Relaxed surfaces of TeMgO4 (P21/c)

Miller indices refer to the conventional cell with roughly a = 6.1 Å, b = 4.6 Å, c = 5.5 Å, beta = 123.4°. A slab's termination, or an adsorbate's site, needn't be the most stable one. Unless it was free, the lattice is the bulk crystal's, which may come from another functional.

A (011) slab (8 Mg, 32 O and 8 Te atoms), relaxed in r2SCAN+D3(BJ):
48
Lattice="6.1507 0 0 3.0638 6.5608 0 0 0 26.7956" pbc="T T F"
O 2.975 6.312 7.083
O 3.251 0.127 7.217
Mg 1.541 0.028 8.228
O 1.404 2.148 8.198
Te 4.72 0.008 8.291
O 4.722 2.046 8.281
O 4.8 4.495 8.278
Mg 3.105 3.32 8.589
Te 6.155 3.287 8.62
O 7.603 4.565 8.586
O 6.025 0.072 9.65
O 3.158 0.157 9.736
O 6.107 3.164 10.501
O 3.234 3.346 10.587
Te 3.091 0.046 11.643
O 4.696 5.264 11.616
Mg 6.164 0.045 11.673
O 1.685 1.258 11.722
O 7.56 5.397 11.764
O 4.549 1.37 11.898
Te 4.596 3.32 11.856
Mg 7.705 3.336 11.857
O 6.028 3.312 13.017
O 3.158 3.468 13.135
O 6.079 6.479 13.66
O 0.146 0.073 13.778
Mg 4.62 0.049 14.939
Te 1.578 0.065 14.939
O 1.624 2.016 14.897
O 7.828 4.549 15.032
O 4.488 2.128 15.074
Mg 6.16 3.341 15.123
Te 3.083 3.34 15.153
O 4.542 4.682 15.179
O 2.94 0.04 16.208
O 6.218 0.221 16.295
O 3.016 3.228 17.059
O 6.299 3.313 17.146
Mg 3.068 0.065 18.207
Te 6.169 0.098 18.175
O 7.785 5.381 18.21
O 1.452 1.34 18.514
Te 7.605 3.377 18.504
O 4.438 5.452 18.517
O 4.769 1.238 18.597
Mg 4.632 3.358 18.567
O 2.923 3.258 19.578
O 6.262 3.634 19.713

A (001) slab (6 Mg, 24 O and 6 Te atoms), relaxed in r2SCAN+D3(BJ):
36
Lattice="4.654 0 0 0 6.1507 0 0 0 27.6152" pbc="T T F"
O 0.546 4.41 6.98
O 0.932 1.622 7.123
Te 0.104 2.979 8.032
Mg 0.131 6.123 8.008
O 3.632 1.664 8.751
O 3.608 4.507 8.853
O 1.497 5.98 9.475
O 1.279 3.134 9.552
Mg 2.342 1.514 10.34
Te 2.381 4.592 10.341
O 3.197 3.172 11.211
O 3.391 6.061 11.173
O 0.87 1.381 11.781
O 1.074 4.672 11.823
Mg 0.037 3.052 12.651
Te 0.04 6.126 12.652
O 3.666 1.433 13.49
O 3.849 4.724 13.515
O 1.339 0.053 14.125
O 1.522 2.912 14.1
Te 2.367 1.51 14.963
Mg 2.364 4.584 14.964
O 3.197 0.105 15.835
O 3.401 2.964 15.792
O 1.064 1.575 16.443
O 0.87 4.464 16.404
Te 0.054 3.045 17.274
Mg 0.015 6.123 17.275
O 3.824 1.656 18.141
O 3.606 4.502 18.063
O 1.281 3.129 18.762
O 1.305 5.972 18.864
Mg 2.458 1.514 19.607
Te 2.431 4.657 19.583
O 3.259 6.014 20.493
O 2.873 3.226 20.635

A (010) slab (6 Mg, 24 O and 6 Te atoms), relaxed in r2SCAN+D3(BJ):
36
Lattice="5.5472 0 0 2.1501 5.1275 0 0 0 28.0105" pbc="T T F"
O 3.635 4.331 7.121
O 5.275 1.448 7.156
Te 2.312 5.089 8.132
Mg 3.952 2.623 8.189
O 2.056 3.41 8.917
O 3.999 0.709 9.123
O 1.241 0.763 9.511
O 4.927 3.468 9.735
Te 2.822 0.036 10.496
Mg 6.611 2.581 10.536
O 2.745 1.693 11.325
O 6.471 4.409 11.518
O 3.695 4.429 11.829
O 5.516 1.684 12.016
Te 0.03 0.031 12.843
Mg 3.868 2.599 12.832
O 2.218 3.503 13.671
O 4.053 0.779 13.848
O 1.279 0.779 14.162
O 4.991 3.503 14.34
Te 2.804 0.031 15.168
Mg 1.095 2.599 15.179
O 2.742 1.684 15.995
O 6.469 4.429 16.182
O 3.697 4.409 16.492
O 5.519 1.693 16.685
Te 0.048 0.036 17.515
Mg 3.838 2.581 17.475
O 2.153 3.468 18.276
O 4.014 0.763 18.499
O 1.226 0.709 18.888
O 4.829 3.41 19.093
Mg 1.178 2.623 19.821
Te 5.086 5.089 19.878
O 2.501 1.448 20.854
O 6.409 4.331 20.889

A (011) slab (12 Mg, 48 O and 12 Te atoms), relaxed in r2SCAN+D3(BJ) with the first 24 atoms held:
72
Lattice="6.1507 0 0 3.0638 6.5608 0 0 0 33.3563" pbc="T T F"
O 6.077 6.484 13.721
O 0.152 0.079 13.831
O 1.628 2.025 14.906
Te 1.555 0.063 15.038
Mg 4.63 0.063 15.038
Te 3.087 3.343 15.038
Mg 6.162 3.343 15.038
O 7.834 4.55 15.014
O 4.49 2.137 15.062
O 4.546 4.661 15.169
O 2.958 0.047 16.244
O 0.096 0.203 16.355
O 3.014 3.224 17.001
O 6.302 3.38 17.112
O 7.779 5.327 18.187
Mg 3.098 0.084 18.318
Te 6.174 0.084 18.318
O 4.771 1.29 18.295
Mg 4.63 3.364 18.318
Te 7.706 3.364 18.318
O 4.49 5.438 18.342
O 1.482 1.402 18.45
O 2.958 3.348 19.525
O 6.247 3.504 19.636
O 2.967 6.296 7.132
O 3.248 0.128 7.262
O 1.406 2.15 8.169
Mg 1.538 0.029 8.271
Te 4.713 0.006 8.342
O 4.723 2.045 8.281
O 4.802 4.495 8.259
Mg 3.107 3.322 8.557
Te 6.157 3.287 8.595
O 7.604 4.561 8.61
O 6.027 0.089 9.693
O 3.161 0.15 9.786
O 6.112 3.159 10.478
O 3.243 3.338 10.553
O 4.693 5.259 11.628
Te 3.091 0.043 11.71
Mg 6.166 0.049 11.731
O 1.687 1.26 11.75
Te 4.611 3.317 11.811
Mg 7.707 3.335 11.811
O 7.565 5.395 11.796
O 4.551 1.376 11.917
O 6.033 3.311 12.984
O 3.155 3.472 13.081
O 9.169 6.516 20.275
O 3.228 0.116 20.372
O 4.71 2.051 21.439
Mg 1.554 0.092 21.545
Te 4.65 0.111 21.545
O 1.423 2.167 21.606
Mg 3.095 3.378 21.625
Te 6.17 3.385 21.646
O 4.76 4.593 21.56
O 7.632 4.729 21.729
O 6.018 0.089 22.803
O 3.149 0.269 22.878
O 6.1 3.277 23.57
O 3.234 3.338 23.664
O 4.721 5.428 24.746
Te 3.104 0.141 24.761
Mg 6.153 0.105 24.799
Te 4.548 3.421 25.014
O 4.538 1.382 25.076
Mg 7.723 3.399 25.086
O 7.522 5.493 25.098
O 1.704 1.278 25.188
O 6.013 3.299 26.094
O 3.207 3.692 26.224
